Relaxed structures from a DFT study of an adlayer of BH on Co(0001)

They can include metastable forms and reference structures, such as a clean host or a free molecule. Learned potentials proposed many of the starting structures, and made any amorphous part.

A slab (B14Co64H14, net moment 90.3 μB), relaxed in rev-vdW-DF2 with the first 32 atoms held:
92
Lattice="9.913 0 0 -4.9565 8.5849 0 0 0 22.5" pbc="T T F"
Co 0 1.431 6
Co 2.478 1.431 6
Co 4.957 1.431 6
Co 7.435 1.431 6
Co -1.239 3.577 6
Co 1.239 3.577 6
Co 3.717 3.577 6
Co 6.196 3.577 6
Co -2.478 5.723 6
Co 0 5.723 6
Co 2.478 5.723 6
Co 4.957 5.723 6
Co -3.717 7.87 6
Co -1.239 7.87 6
Co 1.239 7.87 6
Co 3.717 7.87 6
Co 1.239 0.715 8.001
Co 3.717 0.715 8.001
Co 6.196 0.715 8.001
Co 8.674 0.715 8.001
Co 0 2.862 8.001
Co 2.478 2.862 8.001
Co 4.957 2.862 8.001
Co 7.435 2.862 8.001
Co -1.239 5.008 8.001
Co 1.239 5.008 8.001
Co 3.717 5.008 8.001
Co 6.196 5.008 8.001
Co -2.478 7.154 8.001
Co 0 7.154 8.001
Co 2.478 7.154 8.001
Co 4.957 7.154 8.001
Co 0.003 1.449 10.024
Co 2.483 1.428 9.975
Co 7.437 1.429 9.974
Co 4.958 1.458 10.005
Co -1.219 3.566 10.024
Co 1.225 3.566 10.024
Co 3.731 3.572 10.023
Co 6.187 3.573 10.022
Co -2.479 5.733 10.022
Co 0.003 5.723 9.974
Co 2.483 5.734 10.023
Co 4.958 5.722 9.982
Co -3.706 7.861 10.023
Co -1.262 7.854 10.005
Co 1.265 7.854 10.004
Co 3.71 7.86 10.023
Co 6.165 0.695 11.949
Co 0.003 7.191 11.95
Co 1.276 0.724 12.001
Co 3.755 0.694 11.952
Co 8.642 0.726 11.998
Co 2.489 2.825 12.001
Co 7.431 2.826 11.999
Co -1.21 5.029 11.999
Co 1.214 5.03 11.998
Co 3.732 5.014 12.003
Co 6.183 5.015 12.001
Co 4.959 7.138 12.003
Co 0.003 2.86 12.139
Co 4.959 2.87 12.097
Co -2.484 7.148 12.097
Co 2.489 7.149 12.1
B 2.608 1.356 13.404
B 7.312 1.358 13.402
B 4.96 5.721 13.431
B 0.002 5.865 13.402
B 0.008 8.58 13.399
B -0.001 1.032 13.56
B -1.587 3.779 13.562
B 1.585 3.778 13.56
B 3.361 3.763 13.565
B 6.551 3.764 13.562
B -2.462 5.324 13.562
B 2.458 5.324 13.563
B -4.057 8.085 13.565
B 4.052 8.086 13.562
H 5.979 3.398 14.549
H -2.432 6.003 14.547
H 2.662 1.324 14.597
H 7.257 1.329 14.595
H 0.001 1.662 14.574
H 3.932 3.403 14.554
H -1.039 3.462 14.574
H 1.039 3.46 14.573
H 4.957 5.723 14.624
H -0.001 5.928 14.595
H 2.433 6 14.551
H -3.462 7.771 14.555
H 3.457 7.771 14.552
H 0.011 8.58 14.598

A slab (B16Co64H16, net moment 79.6 μB), relaxed in rev-vdW-DF2 with the first 32 atoms held:
96
Lattice="9.913 0 0 -4.9565 8.5849 0 0 0 22.5" pbc="T T F"
Co 0 1.431 6
Co 2.478 1.431 6
Co 4.957 1.431 6
Co 7.435 1.431 6
Co -1.239 3.577 6
Co 1.239 3.577 6
Co 3.717 3.577 6
Co 6.196 3.577 6
Co -2.478 5.723 6
Co 0 5.723 6
Co 2.478 5.723 6
Co 4.957 5.723 6
Co -3.717 7.87 6
Co -1.239 7.87 6
Co 1.239 7.87 6
Co 3.717 7.87 6
Co 1.239 0.715 8.001
Co 3.717 0.715 8.001
Co 6.196 0.715 8.001
Co 8.674 0.715 8.001
Co 0 2.862 8.001
Co 2.478 2.862 8.001
Co 4.957 2.862 8.001
Co 7.435 2.862 8.001
Co -1.239 5.008 8.001
Co 1.239 5.008 8.001
Co 3.717 5.008 8.001
Co 6.196 5.008 8.001
Co -2.478 7.154 8.001
Co 0 7.154 8.001
Co 2.478 7.154 8.001
Co 4.957 7.154 8.001
Co 0 1.431 9.995
Co 2.478 1.431 9.995
Co 4.956 1.431 9.995
Co 7.434 1.431 9.995
Co -1.24 3.577 9.995
Co 1.239 3.577 9.995
Co 3.717 3.577 9.995
Co 6.195 3.577 9.995
Co -2.479 5.724 9.995
Co 0 5.723 9.995
Co 2.478 5.724 9.995
Co 4.956 5.723 9.995
Co -3.718 7.87 9.995
Co -1.24 7.87 9.995
Co 1.239 7.87 9.995
Co 3.717 7.87 9.995
Co 1.24 0.715 12.041
Co 3.718 0.715 12.041
Co 6.196 0.715 12.041
Co 8.675 0.715 12.041
Co 0.001 2.861 12.041
Co 2.479 2.861 12.041
Co 4.957 2.861 12.041
Co 7.436 2.861 12.041
Co -1.238 5.007 12.041
Co 1.24 5.007 12.041
Co 3.718 5.007 12.041
Co 6.196 5.007 12.041
Co -2.478 7.154 12.041
Co 0.001 7.154 12.041
Co 2.479 7.154 12.041
Co 4.957 7.154 12.041
B 0 1.431 13.452
B 2.479 1.43 13.452
B 4.957 1.431 13.452
B 7.435 1.43 13.452
B -1.239 3.577 13.452
B 1.24 3.577 13.452
B 3.718 3.577 13.452
B 6.196 3.577 13.452
B -2.478 5.723 13.452
B 0 5.723 13.452
B 2.479 5.723 13.452
B 4.957 5.723 13.452
B -3.717 7.869 13.452
B -1.239 7.869 13.452
B 1.24 7.869 13.452
B 3.718 7.869 13.452
H 0.001 1.43 14.647
H 2.48 1.43 14.647
H 4.958 1.43 14.647
H 7.436 1.43 14.647
H -1.238 3.576 14.647
H 1.24 3.576 14.647
H 3.719 3.576 14.647
H 6.197 3.576 14.647
H -2.477 5.722 14.647
H 0.001 5.722 14.647
H 2.48 5.723 14.647
H 4.958 5.722 14.647
H -3.716 7.869 14.647
H -1.238 7.869 14.647
H 1.24 7.869 14.647
H 3.719 7.869 14.647

A slab (B16Co64H16, net moment 80.6 μB), relaxed in rev-vdW-DF2 with the first 32 atoms held:
96
Lattice="9.913 0 0 -4.9565 8.5849 0 0 0 22.5" pbc="T T F"
Co 0 1.431 6
Co 2.478 1.431 6
Co 4.957 1.431 6
Co 7.435 1.431 6
Co -1.239 3.577 6
Co 1.239 3.577 6
Co 3.717 3.577 6
Co 6.196 3.577 6
Co -2.478 5.723 6
Co 0 5.723 6
Co 2.478 5.723 6
Co 4.957 5.723 6
Co -3.717 7.87 6
Co -1.239 7.87 6
Co 1.239 7.87 6
Co 3.717 7.87 6
Co 1.239 0.715 8.001
Co 3.717 0.715 8.001
Co 6.196 0.715 8.001
Co 8.674 0.715 8.001
Co 0 2.862 8.001
Co 2.478 2.862 8.001
Co 4.957 2.862 8.001
Co 7.435 2.862 8.001
Co -1.239 5.008 8.001
Co 1.239 5.008 8.001
Co 3.717 5.008 8.001
Co 6.196 5.008 8.001
Co -2.478 7.154 8.001
Co 0 7.154 8.001
Co 2.478 7.154 8.001
Co 4.957 7.154 8.001
Co 0.01 1.425 9.995
Co 2.47 1.427 10.011
Co 4.958 1.432 9.998
Co 7.436 1.425 9.994
Co -1.233 3.579 9.994
Co 1.24 3.585 9.99
Co 3.719 3.578 9.999
Co 6.198 3.576 9.99
Co -2.479 5.721 9.998
Co -0.003 5.726 9.993
Co 2.484 5.72 9.995
Co 4.957 5.721 9.999
Co -3.718 7.879 10.011
Co -1.24 7.87 10.003
Co 1.236 7.871 9.993
Co 3.71 7.865 9.99
Co 3.742 0.712 12.036
Co 8.666 0.72 11.982
Co -0.008 2.866 11.983
Co 2.467 2.899 12.029
Co 4.968 2.865 12.039
Co 7.453 2.851 12.042
Co 1.236 5.021 12.038
Co 6.198 4.997 12.039
Co -2.463 7.135 12.036
Co 4.918 7.145 12.029
Co 0.007 7.15 12.039
Co 2.466 7.15 12.038
Co 1.19 0.744 12.099
Co 6.203 0.721 12.055
Co -1.24 4.999 12.055
Co 3.726 5.003 12.066
B 2.518 1.481 13.325
B -3.741 7.81 13.325
B 7.508 1.427 13.442
B -1.2 3.517 13.442
B 1.174 3.605 13.423
B 6.206 3.572 13.448
B -1.212 7.854 13.433
B 3.661 7.913 13.423
B 4.961 1.448 13.459
B 3.718 3.534 13.458
B -2.491 5.711 13.459
B -0.001 5.729 13.457
B 2.481 5.722 13.456
B 4.995 5.744 13.458
B 1.234 7.868 13.457
B 1.144 0.771 14.179
H 2.343 1.27 14.627
H 7.531 1.417 14.639
H -1.179 3.501 14.639
H 1.19 3.55 14.619
H 6.221 3.563 14.644
H -1.246 7.874 14.631
H 3.717 7.926 14.618
H -3.646 8.068 14.627
H 4.965 1.44 14.657
H 3.712 3.547 14.656
H -2.482 5.712 14.657
H -0.003 5.728 14.653
H 2.48 5.722 14.652
H 4.979 5.743 14.656
H 1.234 7.87 14.653
H 0.332 1.24 14.914

A slab (B16Co64H16, net moment 80.3 μB), relaxed in rev-vdW-DF2 with the first 32 atoms held:
96
Lattice="9.913 0 0 -4.9565 8.5849 0 0 0 22.5" pbc="T T F"
Co 0 1.431 6
Co 2.478 1.431 6
Co 4.957 1.431 6
Co 7.435 1.431 6
Co -1.239 3.577 6
Co 1.239 3.577 6
Co 3.717 3.577 6
Co 6.196 3.577 6
Co -2.478 5.723 6
Co 0 5.723 6
Co 2.478 5.723 6
Co 4.957 5.723 6
Co -3.717 7.87 6
Co -1.239 7.87 6
Co 1.239 7.87 6
Co 3.717 7.87 6
Co 1.239 0.715 8.001
Co 3.717 0.715 8.001
Co 6.196 0.715 8.001
Co 8.674 0.715 8.001
Co 0 2.862 8.001
Co 2.478 2.862 8.001
Co 4.957 2.862 8.001
Co 7.435 2.862 8.001
Co -1.239 5.008 8.001
Co 1.239 5.008 8.001
Co 3.717 5.008 8.001
Co 6.196 5.008 8.001
Co -2.478 7.154 8.001
Co 0 7.154 8.001
Co 2.478 7.154 8.001
Co 4.957 7.154 8.001
Co 0.001 1.43 9.992
Co 2.479 1.43 9.992
Co 4.957 1.431 9.992
Co 7.436 1.431 9.993
Co -1.238 3.576 9.993
Co 1.24 3.576 9.993
Co 3.718 3.576 9.992
Co 6.196 3.576 9.992
Co -2.478 5.723 9.993
Co 0.001 5.723 9.992
Co 2.479 5.723 9.993
Co 4.957 5.723 9.993
Co -3.716 7.869 9.992
Co -1.238 7.869 9.992
Co 1.24 7.869 9.992
Co 3.718 7.869 9.992
Co 1.241 0.714 12.052
Co 3.72 0.714 12.052
Co 6.198 0.714 12.052
Co 8.676 0.714 12.052
Co 0.003 2.86 12.052
Co 2.481 2.86 12.053
Co 4.959 2.86 12.053
Co 7.437 2.86 12.052
Co -1.237 5.007 12.052
Co 1.241 5.006 12.052
Co 3.72 5.006 12.052
Co 6.198 5.006 12.052
Co -2.476 7.153 12.052
Co 0.002 7.153 12.052
Co 2.481 7.153 12.052
Co 4.959 7.153 12.052
B 2.481 -0.001 13.468
B -1.237 2.144 13.469
B 1.243 2.143 13.469
B 3.722 2.144 13.469
B 6.2 2.145 13.469
B -2.474 4.29 13.469
B 0.004 4.291 13.469
B 2.482 4.29 13.469
B 4.96 4.29 13.469
B -3.714 6.436 13.469
B -1.236 6.436 13.469
B 1.244 6.436 13.468
B 3.72 6.437 13.468
B -4.952 8.583 13.469
B 0.003 8.583 13.469
B 2.482 8.581 13.468
H -1.237 2.145 14.664
H 1.241 2.144 14.664
H 3.72 2.144 14.664
H 6.198 2.145 14.663
H -2.476 4.291 14.664
H 0.003 4.291 14.663
H 2.481 4.291 14.663
H 4.959 4.291 14.664
H -3.715 6.437 14.663
H -1.236 6.437 14.664
H 1.242 6.437 14.663
H 3.72 6.437 14.663
H -4.953 8.583 14.664
H -2.475 8.584 14.663
H 0.002 8.583 14.663
H 2.481 8.583 14.664

A slab (B18Co64H18, net moment 81.9 μB), relaxed in rev-vdW-DF2 with the first 32 atoms held:
100
Lattice="9.913 0 0 -4.9565 8.5849 0 0 0 22.5" pbc="T T F"
Co 0 1.431 6
Co 2.478 1.431 6
Co 4.957 1.431 6
Co 7.435 1.431 6
Co -1.239 3.577 6
Co 1.239 3.577 6
Co 3.717 3.577 6
Co 6.196 3.577 6
Co -2.478 5.723 6
Co 0 5.723 6
Co 2.478 5.723 6
Co 4.957 5.723 6
Co -3.717 7.87 6
Co -1.239 7.87 6
Co 1.239 7.87 6
Co 3.717 7.87 6
Co 1.239 0.715 8.001
Co 3.717 0.715 8.001
Co 6.196 0.715 8.001
Co 8.674 0.715 8.001
Co 0 2.862 8.001
Co 2.478 2.862 8.001
Co 4.957 2.862 8.001
Co 7.435 2.862 8.001
Co -1.239 5.008 8.001
Co 1.239 5.008 8.001
Co 3.717 5.008 8.001
Co 6.196 5.008 8.001
Co -2.478 7.154 8.001
Co 0 7.154 8.001
Co 2.478 7.154 8.001
Co 4.957 7.154 8.001
Co 0.004 1.429 9.969
Co 4.961 1.42 9.967
Co 7.433 1.427 9.961
Co 2.475 1.459 10.012
Co -1.237 3.581 9.965
Co 3.715 3.581 10.044
Co 6.2 3.58 9.961
Co -2.484 5.725 9.984
Co 4.926 5.715 10.016
Co -3.712 7.865 9.998
Co -1.244 7.874 9.983
Co 1.244 7.86 9.968
Co 3.719 7.866 9.977
Co 1.253 3.598 10.057
Co 0.03 5.708 10.059
Co 2.467 5.702 10.084
Co 1.241 0.701 12.019
Co 3.718 0.722 12.004
Co 6.21 0.697 11.992
Co 8.672 0.724 11.98
Co -0.056 2.838 11.972
Co 5.023 2.821 11.968
Co 7.433 2.852 11.975
Co -1.293 5.008 12.009
Co 6.19 5.01 12.001
Co -0.025 7.208 12.004
Co 2.495 7.201 12.015
Co 4.973 7.17 12.032
Co -2.471 7.152 12.064
Co 2.502 2.841 12.19
Co 3.751 5.022 12.218
Co 1.121 5.096 12.541
B -0.017 1.407 13.397
B 4.988 1.377 13.398
B 7.426 1.435 13.395
B 1.012 3.283 13.443
B -1.285 3.576 13.384
B 6.242 3.585 13.393
B 1.232 7.807 13.414
B 3.767 7.951 13.419
B 2.471 1.292 13.464
B 4.081 3.373 13.514
B -2.546 5.672 13.454
B 5.117 5.817 13.475
B -0.495 6.033 13.494
B -3.721 7.885 13.461
B -1.243 7.971 13.454
B 2.573 4.268 13.62
B 2.666 6.114 13.594
H 5.04 1.327 14.59
H -0.058 1.367 14.594
H 7.431 1.433 14.59
H -1.285 3.578 14.58
H 6.309 3.566 14.585
H -2.621 5.671 14.647
H 1.195 7.871 14.607
H -1.275 8.039 14.646
H 3.803 8.051 14.607
H 2.479 1.359 14.662
H 4.196 3.273 14.707
H 5.067 5.776 14.669
H -0.512 6.054 14.681
H -3.71 7.888 14.657
H 0.84 3.11 14.777
B 1.292 4.336 14.762
H 2.771 6.275 14.777
H 2.53 4.147 15.014
H 0.833 4.918 15.686

A slab (B18Co64H18, net moment 80.9 μB), relaxed in rev-vdW-DF2 with the first 32 atoms held:
100
Lattice="9.913 0 0 -4.9565 8.5849 0 0 0 22.5" pbc="T T F"
Co 0 1.431 6
Co 2.478 1.431 6
Co 4.957 1.431 6
Co 7.435 1.431 6
Co -1.239 3.577 6
Co 1.239 3.577 6
Co 3.717 3.577 6
Co 6.196 3.577 6
Co -2.478 5.723 6
Co 0 5.723 6
Co 2.478 5.723 6
Co 4.957 5.723 6
Co -3.717 7.87 6
Co -1.239 7.87 6
Co 1.239 7.87 6
Co 3.717 7.87 6
Co 1.239 0.715 8.001
Co 3.717 0.715 8.001
Co 6.196 0.715 8.001
Co 8.674 0.715 8.001
Co 0 2.862 8.001
Co 2.478 2.862 8.001
Co 4.957 2.862 8.001
Co 7.435 2.862 8.001
Co -1.239 5.008 8.001
Co 1.239 5.008 8.001
Co 3.717 5.008 8.001
Co 6.196 5.008 8.001
Co -2.478 7.154 8.001
Co 0 7.154 8.001
Co 2.478 7.154 8.001
Co 4.957 7.154 8.001
Co 4.952 1.433 9.946
Co 7.438 1.434 9.946
Co 1.239 7.865 9.946
Co 0.014 1.442 10.026
Co 2.464 1.441 10.027
Co -1.224 3.585 10.025
Co 3.701 3.584 10.027
Co 6.195 3.59 9.96
Co -2.461 5.713 10.013
Co 0.001 5.706 10.025
Co 2.475 5.706 10.026
Co 4.936 5.714 10.014
Co -3.72 7.892 10.014
Co -1.251 7.864 9.96
Co 3.726 7.864 9.96
Co 1.238 3.577 10.088
Co 6.195 0.716 11.937
Co 3.75 0.69 11.96
Co 8.64 0.69 11.961
Co 4.995 2.846 11.96
Co 7.396 2.846 11.96
Co 6.197 5.02 12.014
Co -2.488 7.147 12.014
Co 4.966 7.149 12.016
Co -0.006 7.196 11.96
Co 2.484 7.196 11.961
Co 1.24 0.718 12.21
Co -0.044 2.835 12.182
Co 2.523 2.836 12.181
Co -1.236 5.006 12.209
Co 3.716 5.006 12.21
Co 1.24 5.059 12.182
B 4.981 1.417 13.364
B 7.409 1.417 13.364
B 6.195 3.609 13.389
B -1.267 7.854 13.389
B 1.238 7.898 13.364
B 3.743 7.855 13.39
B -0.279 1.251 13.514
B 2.759 1.25 13.515
B -1.534 3.425 13.513
B 4.014 3.424 13.515
B -2.593 5.79 13.489
B 5.073 5.791 13.489
B -0.016 6.055 13.513
B 2.495 6.055 13.514
B -3.718 7.734 13.489
B 1.24 2.274 13.617
B 0.112 4.228 13.616
B 2.368 4.228 13.617
H 5.081 1.359 14.549
H 7.309 1.359 14.55
H 1.238 8.014 14.55
H 6.196 3.588 14.58
H -1.248 7.864 14.58
H 3.724 7.866 14.582
H -0.416 1.18 14.699
H 2.897 1.181 14.699
H -1.665 3.339 14.698
H 4.143 3.34 14.699
H -2.513 5.743 14.682
H 4.993 5.743 14.682
H -0.007 6.211 14.698
H 2.488 6.209 14.699
H -3.716 7.828 14.682
H 1.241 2.403 14.802
H 0.221 4.165 14.802
H 2.257 4.162 14.802

A slab (B20Co64H20, net moment 84.1 μB), relaxed in rev-vdW-DF2 with the first 32 atoms held:
104
Lattice="9.913 0 0 -4.9565 8.5849 0 0 0 22.5" pbc="T T F"
Co 0 1.431 6
Co 2.478 1.431 6
Co 4.957 1.431 6
Co 7.435 1.431 6
Co -1.239 3.577 6
Co 1.239 3.577 6
Co 3.717 3.577 6
Co 6.196 3.577 6
Co -2.478 5.723 6
Co 0 5.723 6
Co 2.478 5.723 6
Co 4.957 5.723 6
Co -3.717 7.87 6
Co -1.239 7.87 6
Co 1.239 7.87 6
Co 3.717 7.87 6
Co 1.239 0.715 8.001
Co 3.717 0.715 8.001
Co 6.196 0.715 8.001
Co 8.674 0.715 8.001
Co 0 2.862 8.001
Co 2.478 2.862 8.001
Co 4.957 2.862 8.001
Co 7.435 2.862 8.001
Co -1.239 5.008 8.001
Co 1.239 5.008 8.001
Co 3.717 5.008 8.001
Co 6.196 5.008 8.001
Co -2.478 7.154 8.001
Co 0 7.154 8.001
Co 2.478 7.154 8.001
Co 4.957 7.154 8.001
Co -1.263 3.556 9.943
Co 1.244 3.571 9.924
Co -0.002 5.72 9.936
Co 0.007 1.418 9.966
Co 2.491 1.413 10.008
Co 7.415 1.416 10.029
Co 3.752 3.584 10.017
Co -2.493 5.738 9.992
Co 2.495 5.746 9.983
Co 4.964 5.711 10.006
Co -3.699 7.889 10.007
Co -1.244 7.883 10.017
Co 1.244 7.887 10.008
Co 3.711 7.876 9.992
Co 6.175 3.574 10.055
Co 4.949 1.459 10.164
Co -0.013 2.882 11.908
Co 2.456 2.871 11.912
Co -1.215 4.963 11.915
Co 1.221 4.982 11.902
Co 8.695 0.728 12.03
Co 7.435 2.829 12.032
Co 0.009 7.082 11.954
Co 4.975 7.182 11.952
Co 1.223 0.77 12.144
Co 3.688 5.048 12.11
Co 6.251 5.019 12.13
Co -2.478 7.141 12.12
Co 2.49 7.164 12.118
Co 3.693 0.648 12.21
Co 6.192 0.645 12.213
Co 4.954 2.797 12.819
B 1.199 3.554 13.325
B 0.008 5.597 13.348
B -0.105 1.714 13.442
B -1.189 3.552 13.364
B -2.167 5.674 13.438
B 2.222 5.658 13.434
B 7.634 0.103 13.543
B 2.599 1.714 13.482
B 3.271 3.644 13.454
B 4.972 4.655 13.542
B 6.038 6.484 13.487
B 3.879 6.556 13.466
B 1.105 7.633 13.5
B -1.033 7.675 13.492
B 4.914 8.454 13.466
B 6.627 3.712 13.628
B -2.712 8.484 13.594
B 4.888 1.05 13.749
B 6.631 1.893 13.659
H -1.09 3.627 14.547
H 1.094 3.588 14.514
H 0.025 5.549 14.535
H -0.131 1.814 14.634
H -2.066 5.65 14.624
H 2.114 5.554 14.62
H 4.952 8.35 14.649
H 7.853 0.012 14.711
H 2.524 1.817 14.675
H 5.982 6.541 14.678
H 3.872 6.617 14.659
H -1.002 7.484 14.669
H 1.078 7.504 14.687
H 6.933 1.812 14.818
B 4.402 3.544 14.76
H 3.118 3.795 14.792
H 6.79 3.941 14.793
H -2.881 8.37 14.77
H 4.807 0.857 14.926
H 4.809 4.787 14.882
H 4.689 2.985 15.77

A slab (B20Co64H20, net moment 86.4 μB), relaxed in rev-vdW-DF2 with the first 32 atoms held:
104
Lattice="9.913 0 0 -4.9565 8.5849 0 0 0 22.5" pbc="T T F"
Co 0 1.431 6
Co 2.478 1.431 6
Co 4.957 1.431 6
Co 7.435 1.431 6
Co -1.239 3.577 6
Co 1.239 3.577 6
Co 3.717 3.577 6
Co 6.196 3.577 6
Co -2.478 5.723 6
Co 0 5.723 6
Co 2.478 5.723 6
Co 4.957 5.723 6
Co -3.717 7.87 6
Co -1.239 7.87 6
Co 1.239 7.87 6
Co 3.717 7.87 6
Co 1.239 0.715 8.001
Co 3.717 0.715 8.001
Co 6.196 0.715 8.001
Co 8.674 0.715 8.001
Co 0 2.862 8.001
Co 2.478 2.862 8.001
Co 4.957 2.862 8.001
Co 7.435 2.862 8.001
Co -1.239 5.008 8.001
Co 1.239 5.008 8.001
Co 3.717 5.008 8.001
Co 6.196 5.008 8.001
Co -2.478 7.154 8.001
Co 0 7.154 8.001
Co 2.478 7.154 8.001
Co 4.957 7.154 8.001
Co 4.962 1.433 9.945
Co -1.243 3.573 9.905
Co -0.011 1.414 10.037
Co 2.478 1.425 9.985
Co 7.474 1.388 9.961
Co 1.247 3.575 9.966
Co 3.686 3.599 10.004
Co 6.178 3.633 9.96
Co -2.499 5.721 10.035
Co 0.001 5.73 9.967
Co 2.526 5.751 10.033
Co 1.242 7.831 10.004
Co -1.245 7.871 9.985
Co 4.968 5.729 10.144
Co -3.747 7.851 10.051
Co 3.729 7.878 10.143
Co 7.427 2.861 11.816
Co 6.194 0.706 11.9
Co -0.012 2.931 11.935
Co 4.946 2.866 11.895
Co -1.193 4.962 11.936
Co 1.249 5.014 11.931
Co 1.263 0.704 12.02
Co 3.77 0.747 11.995
Co -2.473 7.175 12.023
Co 2.401 2.816 12.102
Co -0.074 7.111 12.104
Co 3.691 4.931 12.218
Co 2.401 7.173 12.218
Co 8.707 0.865 12.396
Co 6.333 4.964 12.388
Co 4.944 7.147 12.435
B -1.435 3.449 13.328
B 5.162 1.553 13.4
B 7.114 1.631 13.368
B 0.858 2.045 13.429
B 6.205 3.203 13.367
B 3.775 3.253 13.43
B 0.125 4.381 13.394
B -1.505 6.162 13.431
B 0.99 8.08 13.432
B 2.614 1.318 13.458
B 2.247 4.31 13.488
B 1.152 6.229 13.489
B -1.27 8.045 13.456
B 0.353 0.106 13.648
B 4.977 5.495 13.622
B -3.451 6.696 13.648
B 3.532 8.004 13.623
B 3.414 6.264 13.733
B 8.315 0.923 14.504
H -1.579 3.371 14.51
B 6.198 4.597 14.499
H 4.931 1.413 14.567
H 0.744 2.304 14.588
H 3.92 3.219 14.618
H 0.135 4.381 14.583
H -1.35 5.935 14.591
H 1.03 8.223 14.619
H 2.671 1.317 14.653
H 7.099 1.385 14.674
H 5.991 3.313 14.671
H 2.126 4.256 14.673
H 1.045 6.155 14.675
H -1.241 8.096 14.651
H 0.603 0.078 14.819
H -3.345 6.923 14.819
H 5.016 4.994 14.89
H 3.264 6.174 14.933
H 3.112 8.284 14.888
H 8.892 1.433 15.411
H 6.933 4.841 15.403

A slab (B20Co64H20, net moment 84.2 μB), relaxed in rev-vdW-DF2 with the first 32 atoms held:
104
Lattice="9.913 0 0 -4.9565 8.5849 0 0 0 22.5" pbc="T T F"
Co 0 1.431 6
Co 2.478 1.431 6
Co 4.957 1.431 6
Co 7.435 1.431 6
Co -1.239 3.577 6
Co 1.239 3.577 6
Co 3.717 3.577 6
Co 6.196 3.577 6
Co -2.478 5.723 6
Co 0 5.723 6
Co 2.478 5.723 6
Co 4.957 5.723 6
Co -3.717 7.87 6
Co -1.239 7.87 6
Co 1.239 7.87 6
Co 3.717 7.87 6
Co 1.239 0.715 8.001
Co 3.717 0.715 8.001
Co 6.196 0.715 8.001
Co 8.674 0.715 8.001
Co 0 2.862 8.001
Co 2.478 2.862 8.001
Co 4.957 2.862 8.001
Co 7.435 2.862 8.001
Co -1.239 5.008 8.001
Co 1.239 5.008 8.001
Co 3.717 5.008 8.001
Co 6.196 5.008 8.001
Co -2.478 7.154 8.001
Co 0 7.154 8.001
Co 2.478 7.154 8.001
Co 4.957 7.154 8.001
Co -1.265 3.557 9.946
Co 1.252 3.567 9.93
Co 0 5.716 9.942
Co 0 1.425 9.952
Co 2.495 1.414 10.013
Co 7.415 1.419 10.034
Co 3.748 3.586 10.03
Co -2.491 5.739 9.995
Co 2.495 5.748 9.986
Co 4.963 5.71 10.006
Co -3.705 7.885 9.994
Co -1.242 7.877 10.01
Co 1.24 7.886 10.012
Co 3.708 7.881 9.994
Co 4.955 1.459 10.135
Co 6.17 3.577 10.05
Co 0 2.878 11.909
Co -1.215 4.959 11.921
Co 1.226 4.973 11.907
Co 4.968 7.184 11.945
Co 8.703 0.737 12.039
Co 2.47 2.848 11.951
Co 7.42 2.835 12.036
Co 0.003 7.074 11.963
Co 1.22 0.753 12.058
Co 6.256 5.024 12.132
Co 3.689 5.058 12.12
Co -2.494 7.159 12.116
Co 2.485 7.175 12.118
Co 3.707 0.634 12.19
Co 6.196 0.656 12.22
Co 4.929 2.828 12.917
B 1.207 3.539 13.341
B -0.03 1.712 13.433
B -1.185 3.53 13.36
B 0.014 5.567 13.357
B -2.148 5.716 13.438
B 2.216 5.676 13.433
B 2.262 0.042 13.548
B 7.636 0.104 13.544
B 3.241 3.725 13.502
B 6.034 6.49 13.486
B 3.869 6.578 13.465
B 1.088 7.647 13.5
B -1.078 7.651 13.489
B 4.975 8.465 13.45
B 3.13 1.863 13.579
B 6.641 3.725 13.642
B 4.993 4.717 13.563
B 6.638 1.905 13.675
B 4.926 1.04 13.771
H -1.079 3.587 14.544
H 1.117 3.57 14.533
H 0.026 5.534 14.545
H -0.022 1.802 14.626
H 2.1 5.597 14.62
H -2.059 5.654 14.623
H 4.964 8.349 14.633
H 7.861 0.013 14.711
H 2.778 1.821 14.727
H 3.872 6.649 14.657
H 6.018 6.6 14.676
H -1.042 7.505 14.672
H 1.066 7.504 14.684
H -2.893 8.525 14.719
H 6.974 1.829 14.825
B 4.409 3.643 14.814
H 6.817 3.966 14.802
H 4.896 0.808 14.944
H 3.137 3.932 14.851
H 4.859 4.869 14.903
H 4.701 3.075 15.817
